Relaxed surfaces of Ir2SnGa2 (Pcca)

Miller indices refer to the conventional cell with roughly a = 6.0 Å, b = 5.8 Å, c = 9.7 Å. A slab's termination, or an adsorbate's site, needn't be the most stable one. Unless it was free, the lattice is the bulk crystal's, which may come from another functional.

A (010) slab (16 Ga, 16 Ir and 8 Sn atoms), relaxed in r2SCAN with the first 16 atoms held:
40
Lattice="5.7478 0 0 0 9.2216 0 0 0 25.6712" pbc="T T F"
Ir 4.311 1.701 11.185
Ir 1.437 2.91 11.185
Ir 4.311 6.312 11.185
Ir 1.437 7.521 11.185
Ga 2.355 0.688 12.268
Ga 3.393 3.922 12.268
Ga 0.519 5.299 12.268
Ga 5.229 8.533 12.268
Sn 0 2.305 13.404
Sn 2.874 6.916 13.404
Ir 4.311 0.294 14.307
Ir 1.437 4.316 14.307
Ir 4.311 4.905 14.307
Ir 1.437 8.927 14.307
Sn 2.874 2.305 15.211
Sn 0 6.916 15.211
Sn 0 2.305 7.245
Sn 2.874 6.916 7.245
Ir 4.559 0.2 8.244
Ir 1.189 4.411 8.244
Ir 4.063 4.811 8.244
Ir 1.685 9.022 8.244
Sn 2.874 2.305 8.735
Sn 0 6.916 8.735
Ga 0.537 0.689 10.157
Ga 5.211 3.922 10.157
Ga 2.337 5.3 10.157
Ga 3.411 8.533 10.157
Ga 0.427 0.813 16.278
Ga 5.32 3.798 16.278
Ga 2.446 5.424 16.278
Ga 3.301 8.408 16.278
Ir 4.241 1.733 17.479
Ir 1.506 2.878 17.479
Ir 4.38 6.344 17.479
Ir 1.367 7.489 17.479
Ga 2.193 0.559 18.338
Ga 3.555 4.052 18.338
Ga 0.681 5.17 18.338
Ga 5.067 8.663 18.338
